Relaxed structures from a DFT study of an O vacancy near the interface of monoclinic HfO2(001) on amorphous SiO2

They can include metastable forms and reference structures, such as a clean host or a free molecule. Learned potentials proposed many of the starting structures, and made any amorphous part.

A reaction's end (H2Hf50O177Si39), relaxed in r2SCAN:
268
Lattice="11.4649 0 0 0.1224 11.5557 0 0 0 26.6217" pbc="T T T"
O 10.483 1.864 0.102
O 0.522 4.111 0.055
O 2.871 8.675 0.089
O 7.931 8.873 0.122
O 3.445 11.352 0.102
O 1.169 6.759 0.214
O 6.13 4.199 0.304
O 2.764 2.328 0.511
O 9.636 5.324 0.546
O 0.578 9.338 0.513
O 7.446 0.294 0.606
O 5.456 7.057 0.746
Hf 5.675 11.44 0.684
Hf 3.547 6.816 0.945
Hf 9.986 9.048 0.983
Hf 0.767 2.267 1.226
Hf 7.738 4.53 1.244
Hf 9.113 0.821 1.4
Hf 4.709 3.226 1.388
Hf 0.121 5.616 1.592
Hf 2.397 10.128 1.556
Hf 6.81 8.031 1.69
O 1.18 0.346 1.776
O 8.296 2.725 1.807
O 3.599 4.94 1.755
O 5.848 9.777 1.905
O 10.62 7.389 2.011
O 5.454 1.477 2.358
O 10.116 10.725 2.396
O 0.899 3.805 2.548
O 7.733 6.203 2.47
O 3.279 8.385 2.571
O 10.799 1.781 2.741
O 8.602 8.703 2.737
O 6.282 4.057 2.826
O 1.657 6.304 2.837
O 3.835 10.993 2.806
O 3.531 2.891 3.229
O 10.315 5.153 3.245
O 8.119 0.588 3.277
O 1.228 9.769 3.268
O 5.865 7.617 3.496
Hf 0.202 0.039 3.655
Hf 7.137 2.331 3.685
Hf 2.61 4.658 3.706
Hf 9.483 7.007 3.726
Hf 4.825 9.391 3.768
Hf 3.964 1.095 4.033
Hf 1.761 7.971 4.131
Hf 8.652 10.339 4.104
Hf 10.847 3.39 4.16
Hf 6.309 5.731 4.181
O 1.923 0.831 4.408
O 8.844 3.068 4.516
O 4.311 5.424 4.488
O 6.641 10.053 4.487
O 11.216 7.595 4.574
O 5.852 1.369 5.027
O 10.53 10.596 5.041
O 1.298 3.677 5.104
O 8.211 5.969 5.129
O 3.633 8.293 5.172
O 11.137 1.508 5.339
O 6.598 3.839 5.388
O 2.054 6.12 5.43
O 8.94 8.427 5.398
O 4.37 10.764 5.388
O 3.582 2.097 5.901
O 1.351 9.023 5.909
O 8.261 11.348 5.925
O 10.49 4.413 5.972
O 5.943 6.649 6.053
Hf 1.579 1.781 6.285
Hf 6.274 10.984 6.333
Hf 8.475 4.097 6.364
Hf 3.915 6.404 6.391
Hf 10.843 8.649 6.357
Hf 9.886 0.457 6.702
Hf 5.312 2.818 6.688
Hf 0.766 5.102 6.799
Hf 7.68 7.385 6.818
Hf 3.083 9.692 6.761
O 2.124 11.483 7.027
O 8.951 2.268 7.147
O 4.365 4.596 7.153
O 11.296 6.885 7.241
O 6.701 9.159 7.154
O 6.192 1.124 7.641
O 10.844 10.322 7.633
O 1.645 3.392 7.715
O 8.565 5.688 7.786
O 3.995 8.008 7.788
O 0.078 1.326 7.943
O 7.006 3.661 8.003
O 4.813 10.584 8
O 2.442 5.979 8.066
O 9.341 8.22 8.065
O 8.777 0.087 8.515
O 4.25 2.508 8.501
O 1.897 9.314 8.471
O 11.145 4.728 8.632
O 6.629 7.042 8.696
Hf 7.883 1.882 8.906
Hf 1.051 11.146 8.86
Hf 3.294 4.285 8.998
Hf 5.608 8.816 9.014
Hf 10.231 6.533 9.092
Hf 4.648 0.741 9.225
Hf 0.152 2.916 9.377
Hf 9.358 9.861 9.359
Hf 7.084 5.22 9.455
Hf 2.526 7.658 9.493
O 2.677 0.341 9.596
O 7.356 9.536 9.79
O 9.627 2.435 9.865
O 5.096 4.852 9.894
O 0.537 7.121 9.919
H 3.818 9.562 9.851
O 11.238 10.149 10.186
O 6.519 0.771 10.252
O 2.016 3.188 10.305
O 8.96 5.353 10.413
O 7.314 3.246 10.537
O 4.552 7.593 10.477
O 0.448 1.001 10.55
O 2.832 5.601 10.673
H 5.403 10.04 10.74
O 9.685 7.873 10.767
O 4.301 1.661 11.041
O 8.985 10.965 11.148
O 2.074 8.74 11.196
O 11.245 3.869 11.266
Hf 2.308 1.205 11.509
Hf 9.209 3.605 11.587
O 6.742 6.059 11.566
Hf 4.725 5.866 11.679
Hf 7.133 10.398 11.693
Hf 6.133 2.143 11.808
Hf 0.108 8.172 11.752
Hf 3.895 9.38 11.807
Hf 10.78 11.505 11.842
Hf 1.552 4.571 12.059
O 3.092 11.092 12.181
Hf 8.435 6.958 12.417
O 5.029 3.8 12.534
O 7.607 8.725 12.469
O 1.449 6.788 12.624
O 11.022 9.793 12.704
O 9.671 1.623 12.82
O 2.538 2.857 12.847
O 7.233 0.634 12.904
O 7.623 3.034 13.043
O 3.993 7.679 13.015
O 0.767 0.608 13.129
O 9.355 4.892 13.119
O 5.465 10.471 13.059
O 10.498 7.013 13.219
O 3.3 5.345 13.323
O 4.763 1.531 13.586
Si 3.99 3.049 13.556
Si 2.722 6.842 13.621
Si 8.276 1.679 13.659
O 0.469 4.691 13.697
Si 10.596 5.517 13.979
Si 5.159 11.552 14.233
O 1.624 9.795 14.27
O 8.097 6.871 14.4
Si 0.866 11.262 14.464
O 10.809 11.021 15.028
O 3.849 3.414 15.08
O 2.303 7.374 15.098
O 3.93 10.979 15.067
O 8.208 1.652 15.283
O 6.138 0.213 15.385
Si 1.619 8.776 15.548
O 8.968 9.114 15.53
O 10.409 5.344 15.582
O 1.544 0.393 15.716
Si 8.253 7.657 15.78
O 11.529 8.639 15.953
Si 10.358 9.778 15.987
Si 6.887 1.358 16.233
Si 2.922 11.098 16.311
O 5.996 2.715 16.423
O 6.792 7.852 16.42
Si 4.598 3.553 16.489
O 4.763 5.14 16.73
O 2.448 9.581 16.702
O 9.077 6.929 17.005
Si 10.28 5.856 17.107
O 10.237 10.355 17.477
O 3.455 0.317 17.555
O 3.548 2.973 17.56
O 0.198 6.554 17.58
O 4.588 7.688 17.648
O 7.2 0.765 17.704
Si 6.093 8.309 17.784
Si 4.23 6.122 17.912
O 6.303 9.899 17.87
O 2.658 5.962 18.153
O 10.024 4.71 18.268
Si 3.095 1.671 18.385
O 1.516 1.669 18.695
Si 7.035 11.067 18.72
Si 1.24 6.362 18.793
Si 10.076 10.581 19.055
O 5.049 5.621 19.214
O 6.674 7.697 19.183
O 8.477 10.665 19.362
O 10.743 0.37 19.464
O 1.383 7.721 19.638
O 3.985 1.703 19.714
Si 10.734 4.389 19.724
O 0.678 5.19 19.756
Si 0.398 1.461 19.856
O 10.779 9.368 19.876
O 5.967 11.368 19.894
O 11.045 2.836 19.993
Si 6.174 6.423 20.044
O 7.427 5.468 20.342
Si 0.752 8.923 20.487
O 1.836 10.14 20.459
Si 4.839 0.773 20.71
O 9.828 4.856 20.985
O 1.201 1.011 21.214
O 5.858 1.714 21.526
O 5.462 6.817 21.458
Si 8.351 5.022 21.589
Si 2.212 11.245 21.601
O 3.821 11.541 21.588
O 5.224 4.197 21.978
O 0.549 8.495 22.043
O 7.755 3.606 22.173
Si 6.253 3.01 22.382
Si 5.03 5.704 22.553
O 8.306 6.201 22.727
O 1.716 10.615 23.033
O 3.537 5.842 23.092
Si 0.738 9.342 23.408
O 5.992 5.84 23.848
O 6.053 2.497 23.915
O 10.766 9.825 23.947
Si 7.381 6.614 24.013
O 10.12 0.717 24.326
O 7.101 8.178 24.273
O 11.239 3.002 24.415
O 1.688 4.725 24.361
O 8.269 10.426 24.498
O 3.52 1.45 24.591
Si 3.205 5.205 24.555
O 1.321 8.411 24.595
O 10.681 5.514 24.765
Si 9.799 10.781 24.8
Si 4.794 2.456 24.905
O 4.119 3.913 24.93
Si 0.317 4.382 25.067
Si 11.085 1.628 25.204
O 8.118 6.038 25.345
Si 7.262 9.434 25.304
O 1.116 1.078 25.668
O 3.447 6.255 25.701
O 5.93 10.221 25.723
Si 9.669 6.234 25.793
Si 2.748 1.115 25.981
O 10.124 7.745 26.011
Si 1.371 8.241 26.196
O 5.203 1.861 26.376
O 9.967 10.788 26.418

A reaction's end (H2Hf50O177Si39), relaxed in r2SCAN under constraints:
268
Lattice="11.4649 0 0 0.1224 11.5557 0 0 0 26.6217" pbc="T T T"
O 0.527 4.105 0.048
O 10.488 1.859 0.092
O 2.881 8.668 0.071
O 7.945 8.877 0.125
O 3.453 11.35 0.085
O 1.177 6.751 0.209
O 6.134 4.197 0.303
O 2.77 2.327 0.505
O 0.587 9.334 0.486
O 7.45 0.302 0.59
O 9.649 5.318 0.552
O 5.475 7.064 0.726
Hf 5.681 11.44 0.682
Hf 3.568 6.815 0.932
Hf 10.001 9.047 0.977
Hf 0.772 2.266 1.217
Hf 7.743 4.531 1.241
Hf 9.115 0.822 1.39
Hf 4.715 3.225 1.387
Hf 2.404 10.127 1.53
Hf 0.133 5.609 1.587
Hf 6.828 8.025 1.688
O 1.19 0.347 1.76
O 8.302 2.726 1.806
O 3.617 4.945 1.756
O 5.872 9.778 1.904
O 10.64 7.39 2.01
O 5.463 1.478 2.357
O 10.117 10.726 2.383
O 0.911 3.801 2.544
O 7.742 6.202 2.467
O 3.291 8.387 2.55
O 10.808 1.777 2.737
O 8.617 8.697 2.743
O 6.29 4.058 2.828
O 1.669 6.295 2.829
O 3.845 10.996 2.781
O 3.541 2.894 3.231
O 10.328 5.152 3.241
O 1.22 9.761 3.217
O 8.116 0.584 3.262
O 5.863 7.61 3.481
Hf 0.214 0.035 3.641
Hf 7.143 2.331 3.684
Hf 2.623 4.661 3.709
Hf 9.511 7.008 3.727
Hf 4.834 9.391 3.748
Hf 3.967 1.092 4.025
Hf 1.77 7.974 4.097
Hf 8.663 10.343 4.095
Hf 10.863 3.389 4.158
Hf 6.313 5.734 4.184
O 1.93 0.828 4.402
O 8.855 3.062 4.514
O 4.32 5.429 4.498
O 6.651 10.033 4.49
O 11.238 7.582 4.58
O 5.856 1.36 5.024
O 10.531 10.616 5.022
O 1.314 3.68 5.103
O 8.223 5.975 5.12
O 3.638 8.292 5.156
O 11.148 1.518 5.34
O 6.606 3.838 5.39
O 2.064 6.132 5.432
O 8.989 8.43 5.415
O 4.368 10.762 5.358
O 1.355 9.09 5.804
O 3.589 2.089 5.906
O 8.257 11.376 5.899
O 10.502 4.418 5.965
O 5.96 6.68 6.055
Hf 1.586 1.783 6.287
Hf 6.272 11.006 6.306
Hf 8.488 4.089 6.357
Hf 3.916 6.424 6.402
Hf 10.903 8.658 6.373
Hf 9.878 0.468 6.685
Hf 5.305 2.827 6.702
Hf 3.077 9.684 6.73
Hf 0.777 5.113 6.804
Hf 7.737 7.373 6.789
O 2.13 11.475 7.019
O 4.366 4.609 7.146
O 8.957 2.273 7.154
O 6.798 9.188 7.159
O 11.298 6.89 7.255
O 6.192 1.123 7.639
O 10.796 10.347 7.615
O 1.649 3.395 7.714
O 8.58 5.684 7.768
O 3.981 8.059 7.785
O 0.082 1.315 7.945
O 4.818 10.568 7.947
O 7.014 3.666 7.998
O 2.45 6.003 8.072
O 9.342 8.22 8.12
O 1.658 9.21 8.299
O 8.733 0.079 8.51
O 4.291 2.533 8.531
O 11.144 4.73 8.625
O 6.672 7.046 8.669
Hf 1.059 11.144 8.837
Hf 7.875 1.888 8.911
Hf 5.721 8.799 8.918
Hf 3.306 4.317 9.003
Hf 10.228 6.53 9.119
Hf 4.667 0.707 9.224
Hf 0.16 2.922 9.369
Hf 7.1 5.211 9.441
Hf 9.353 9.889 9.363
O 2.66 0.438 9.536
Hf 2.446 7.766 9.514
H 2.97 9.673 9.843
O 9.627 2.426 9.86
O 5.104 4.937 9.864
O 7.308 9.542 9.927
O 0.498 7.103 9.984
O 11.212 10.2 10.155
O 6.543 0.79 10.26
O 2.016 3.23 10.302
H 4.823 10.245 10.308
O 8.958 5.326 10.392
O 4.532 7.76 10.444
O 7.305 3.268 10.532
O 0.459 1.027 10.559
O 2.848 5.634 10.697
O 9.655 7.829 10.845
O 4.308 1.656 11.035
O 9.014 10.995 11.173
O 11.241 3.882 11.251
O 1.975 8.62 11.372
Hf 2.321 1.255 11.48
Hf 9.21 3.594 11.573
O 6.739 6.136 11.554
Hf 4.714 5.934 11.655
Hf 6.13 2.144 11.802
Hf 3.788 9.405 11.789
Hf 7.247 10.396 11.811
Hf 11.521 8.086 11.859
Hf 10.825 11.514 11.854
Hf 1.536 4.577 12.07
O 2.999 11.114 12.164
O 5.046 3.845 12.478
Hf 8.419 6.939 12.482
O 7.722 8.768 12.645
O 1.424 6.683 12.717
O 11.025 9.783 12.693
O 9.679 1.64 12.818
O 2.553 2.884 12.837
O 7.253 0.643 12.937
O 7.625 3.042 13.036
O 3.983 7.666 12.988
O 5.439 10.53 12.974
O 9.342 4.895 13.101
O 0.742 0.624 13.174
O 3.347 5.324 13.348
O 10.492 6.983 13.345
Si 4.004 3.14 13.533
O 4.791 1.597 13.561
Si 2.743 6.813 13.647
Si 8.292 1.704 13.668
O 0.43 4.594 13.711
Si 10.58 5.446 14.019
Si 5.034 0.049 14.182
O 1.624 9.792 14.285
O 8.06 6.794 14.454
Si 0.853 11.255 14.489
O 10.8 10.978 15.045
O 3.909 11.056 15.005
O 3.873 3.43 15.076
O 2.354 7.379 15.118
O 8.213 1.668 15.29
O 6.133 0.221 15.352
O 9.015 9.028 15.546
O 10.365 5.23 15.612
Si 1.668 8.781 15.569
O 1.52 0.377 15.754
Si 8.262 7.598 15.818
O 0.127 8.637 16.024
Si 10.38 9.734 16.015
Si 6.884 1.355 16.221
Si 2.947 11.124 16.293
O 5.997 2.711 16.429
Si 4.607 3.561 16.492
O 6.81 7.833 16.46
O 4.781 5.146 16.743
O 2.537 9.591 16.688
O 9.085 6.862 17.037
Si 10.275 5.776 17.129
O 3.489 0.345 17.532
O 10.214 10.326 17.493
O 3.548 2.99 17.56
O 0.215 6.461 17.553
O 7.199 0.753 17.686
O 4.599 7.684 17.68
Si 6.103 8.305 17.812
Si 4.249 6.115 17.934
O 6.311 9.896 17.876
O 2.678 5.947 18.182
O 10.022 4.657 18.312
Si 3.106 1.682 18.381
O 1.527 1.663 18.696
Si 7.037 11.07 18.719
Si 1.242 6.33 18.789
Si 10.07 10.58 19.067
O 5.079 5.614 19.229
O 6.689 7.705 19.214
O 10.754 0.366 19.448
O 8.475 10.683 19.379
O 1.345 7.713 19.6
O 3.988 1.71 19.716
Si 10.748 4.365 19.763
O 0.688 5.174 19.776
Si 0.414 1.444 19.86
O 10.765 9.374 19.901
O 5.966 11.375 19.886
O 11.068 2.817 20.038
Si 6.196 6.421 20.064
O 7.454 5.471 20.36
Si 0.744 8.907 20.48
O 1.843 10.112 20.451
Si 4.84 0.773 20.708
O 9.848 4.842 21.024
O 1.213 0.981 21.213
O 5.857 1.707 21.535
O 5.48 6.813 21.475
Si 8.366 5.013 21.612
Si 2.223 11.215 21.594
O 3.828 11.523 21.578
O 5.236 4.192 21.981
O 0.555 8.467 22.034
O 7.764 3.593 22.18
Si 6.26 3.002 22.387
Si 5.039 5.697 22.561
O 8.313 6.186 22.755
O 1.731 10.584 23.026
O 3.541 5.835 23.087
Si 0.745 9.316 23.398
O 6.062 2.495 23.92
O 5.992 5.829 23.864
O 10.777 9.811 23.939
Si 7.381 6.603 24.034
O 10.132 0.706 24.315
O 7.104 8.168 24.285
O 11.241 2.997 24.406
O 1.687 4.725 24.354
Si 3.205 5.199 24.549
O 8.279 10.414 24.49
O 3.527 1.449 24.583
O 1.326 8.38 24.581
O 10.675 5.505 24.762
Si 9.81 10.77 24.79
Si 4.799 2.454 24.904
O 4.12 3.909 24.925
Si 0.317 4.377 25.06
Si 11.09 1.622 25.195
Si 7.272 9.431 25.306
O 8.115 6.028 25.37
O 1.123 1.077 25.658
O 3.453 6.25 25.694
O 5.939 10.218 25.723
Si 9.672 6.226 25.798
Si 2.754 1.117 25.973
O 10.127 7.737 26.009
Si 1.381 8.228 26.183
O 5.205 1.86 26.375
O 9.975 10.783 26.408

A reaction's end (H2Hf50O177Si39), relaxed in r2SCAN:
268
Lattice="11.4649 0 0 0.1224 11.5557 0 0 0 26.6217" pbc="T T T"
O 10.49 1.851 0.099
O 0.53 4.095 0.05
O 2.878 8.66 0.087
O 7.938 8.859 0.119
O 3.449 11.334 0.094
O 1.173 6.745 0.206
O 6.138 4.181 0.298
O 2.771 2.309 0.508
O 9.646 5.309 0.543
O 0.585 9.323 0.511
O 7.451 0.277 0.608
O 5.46 7.036 0.749
Hf 5.679 11.425 0.684
Hf 3.55 6.8 0.947
Hf 9.993 9.033 0.98
Hf 0.774 2.25 1.221
Hf 7.747 4.513 1.237
Hf 9.12 0.805 1.397
Hf 4.716 3.21 1.384
Hf 0.131 5.599 1.586
Hf 2.403 10.113 1.551
O 3.603 4.919 1.748
Hf 6.82 8.011 1.684
O 1.185 0.329 1.772
O 8.303 2.708 1.802
O 5.857 9.756 1.896
O 10.63 7.373 2.006
O 5.465 1.463 2.356
O 10.125 10.708 2.396
O 0.909 3.789 2.543
O 7.744 6.184 2.464
O 3.286 8.372 2.563
O 10.807 1.766 2.738
O 8.612 8.686 2.731
O 6.291 4.041 2.82
O 1.671 6.291 2.827
O 3.848 10.982 2.79
O 3.542 2.876 3.23
O 10.327 5.136 3.239
O 8.13 0.573 3.276
O 1.24 9.754 3.273
O 5.881 7.6 3.494
Hf 0.209 0.022 3.653
Hf 7.141 2.313 3.682
Hf 2.616 4.641 3.701
Hf 9.493 6.989 3.718
Hf 4.833 9.373 3.754
Hf 3.971 1.077 4.029
Hf 1.768 7.952 4.13
Hf 8.662 10.322 4.099
Hf 10.855 3.372 4.155
Hf 6.319 5.71 4.175
O 1.932 0.813 4.402
O 8.85 3.051 4.509
O 4.32 5.414 4.473
O 6.651 10.035 4.476
O 11.223 7.577 4.572
O 5.862 1.343 5.026
O 10.541 10.572 5.043
O 1.303 3.659 5.099
O 8.222 5.949 5.121
O 3.641 8.275 5.152
O 11.144 1.489 5.336
O 6.601 3.813 5.384
O 2.059 6.099 5.419
O 8.947 8.407 5.388
O 4.379 10.747 5.368
O 3.59 2.069 5.902
O 1.361 8.987 5.927
O 8.272 11.324 5.923
O 10.492 4.398 5.965
O 5.957 6.621 6.055
Hf 1.586 1.756 6.284
Hf 6.282 10.967 6.317
Hf 8.478 4.069 6.355
Hf 3.924 6.384 6.378
Hf 10.849 8.635 6.354
Hf 9.897 0.436 6.706
Hf 5.315 2.786 6.697
Hf 3.108 9.672 6.748
Hf 0.767 5.08 6.792
Hf 7.7 7.367 6.798
O 2.129 11.463 7.027
O 8.955 2.247 7.14
O 4.365 4.566 7.136
O 6.724 9.141 7.144
O 11.308 6.876 7.251
O 6.196 1.082 7.642
O 10.865 10.296 7.64
O 1.647 3.37 7.708
O 4.003 7.983 7.75
O 8.565 5.668 7.779
O 0.085 1.307 7.945
O 7.012 3.641 7.998
O 2.435 5.933 8.042
O 4.801 10.531 7.972
O 9.335 8.209 8.062
O 8.799 0.081 8.512
O 4.275 2.48 8.521
O 1.994 9.326 8.508
O 11.141 4.713 8.625
O 6.665 7.051 8.704
Hf 7.887 1.867 8.912
Hf 1.071 11.134 8.871
Hf 3.308 4.243 8.981
Hf 5.67 8.796 8.997
Hf 10.218 6.523 9.091
Hf 4.668 0.669 9.245
Hf 0.152 2.901 9.373
Hf 7.104 5.205 9.439
Hf 2.464 7.58 9.441
Hf 9.364 9.857 9.372
O 2.68 0.328 9.614
O 7.334 9.607 9.798
O 9.623 2.43 9.871
O 5.104 4.912 9.856
O 0.523 7.076 9.94
O 6.539 0.798 10.25
O 11.253 10.126 10.188
O 2.014 3.183 10.294
O 4.362 7.722 10.324
H 4.787 10.322 10.312
O 8.956 5.356 10.414
O 7.311 3.274 10.538
O 0.452 0.992 10.552
O 2.837 5.588 10.651
O 9.697 7.887 10.749
O 4.305 1.644 11.051
O 2.128 8.796 11.127
O 8.991 10.971 11.135
O 11.245 3.861 11.262
H 5.811 8.952 11.448
Hf 2.32 1.19 11.529
O 6.72 6.187 11.547
Hf 9.209 3.605 11.592
Hf 4.725 5.899 11.64
Hf 0.14 8.222 11.729
Hf 6.13 2.139 11.798
Hf 7.152 10.327 11.775
Hf 10.772 11.522 11.84
Hf 3.953 9.396 11.872
Hf 1.55 4.573 12.025
O 3.076 11.099 12.244
O 5.036 3.864 12.47
Hf 8.47 6.988 12.453
O 1.477 6.831 12.592
O 7.926 8.844 12.661
O 11.05 9.819 12.704
O 9.666 1.641 12.818
O 2.549 2.885 12.833
O 7.234 0.64 12.909
O 7.621 3.047 13.04
O 4.026 7.652 12.994
O 9.379 4.915 13.106
O 5.445 10.556 13.066
O 0.745 0.632 13.151
O 10.522 7.038 13.221
O 3.302 5.341 13.298
Si 3.998 3.151 13.531
O 4.79 1.627 13.585
Si 2.732 6.84 13.606
Si 8.271 1.691 13.658
O 0.5 4.728 13.681
Si 10.62 5.538 13.972
Si 5.02 0.092 14.235
O 1.628 9.804 14.27
O 8.089 6.829 14.423
Si 0.842 11.26 14.467
O 10.786 10.993 15.027
O 3.889 3.492 15.065
O 2.331 7.383 15.081
O 3.9 11.086 15.053
O 8.213 1.672 15.283
O 6.122 0.261 15.394
Si 1.642 8.782 15.543
O 10.432 5.347 15.573
O 8.982 9.064 15.569
O 1.491 0.381 15.747
Si 8.248 7.619 15.803
O 0.094 8.634 15.968
Si 10.366 9.753 16
Si 6.896 1.391 16.239
Si 2.905 11.125 16.313
O 6.014 2.752 16.437
O 6.785 7.832 16.435
Si 4.615 3.587 16.49
O 2.492 9.585 16.683
O 4.784 5.169 16.76
O 9.055 6.871 17.025
Si 10.282 5.828 17.108
O 3.55 2.982 17.534
O 10.251 10.339 17.487
O 3.433 0.329 17.568
O 0.186 6.548 17.588
O 7.211 0.785 17.703
O 4.586 7.713 17.672
Si 6.098 8.319 17.796
Si 4.229 6.146 17.932
O 6.333 9.908 17.859
O 2.653 5.974 18.147
O 10.043 4.671 18.261
Si 3.097 1.696 18.384
O 1.522 1.712 18.709
Si 7.048 11.082 18.714
Si 1.236 6.36 18.795
Si 10.086 10.587 19.06
O 5.03 5.651 19.247
O 6.675 7.714 19.201
O 8.488 10.687 19.365
O 10.763 0.374 19.454
O 1.375 7.721 19.636
O 3.999 1.728 19.707
Si 10.741 4.381 19.728
O 0.685 5.183 19.758
Si 0.407 1.467 19.865
O 10.777 9.377 19.895
O 5.967 11.377 19.877
O 11.043 2.832 20.028
Si 6.174 6.44 20.062
O 7.423 5.474 20.343
Si 0.754 8.923 20.491
O 1.842 10.136 20.458
Si 4.845 0.783 20.697
O 9.828 4.869 20.977
O 1.21 1.007 21.218
O 5.867 1.713 21.522
O 5.48 6.827 21.486
Si 8.353 5.024 21.586
Si 2.221 11.241 21.598
O 3.827 11.546 21.573
O 5.232 4.198 21.977
O 0.559 8.488 22.045
O 7.763 3.604 22.167
Si 6.26 3.009 22.379
Si 5.039 5.701 22.563
O 8.307 6.195 22.731
O 1.731 10.608 23.032
O 3.544 5.835 23.096
Si 0.752 9.336 23.409
O 6.058 2.493 23.911
O 5.997 5.822 23.863
O 10.78 9.818 23.949
Si 7.384 6.602 24.019
O 10.122 0.707 24.325
O 7.101 8.166 24.274
O 11.246 2.989 24.41
O 1.692 4.717 24.356
O 8.278 10.41 24.495
O 3.527 1.437 24.586
Si 3.209 5.193 24.556
O 1.333 8.401 24.593
O 10.684 5.499 24.76
Si 9.806 10.77 24.799
Si 4.8 2.444 24.901
O 4.119 3.898 24.931
Si 0.323 4.369 25.063
Si 11.09 1.616 25.2
Si 7.268 9.422 25.302
O 8.123 6.027 25.351
O 1.122 1.065 25.664
O 3.452 6.242 25.703
O 5.937 10.211 25.719
Si 9.676 6.221 25.791
Si 2.754 1.1 25.976
O 10.131 7.732 26.007
Si 1.379 8.227 26.193
O 5.209 1.845 26.372
O 9.973 10.776 26.418
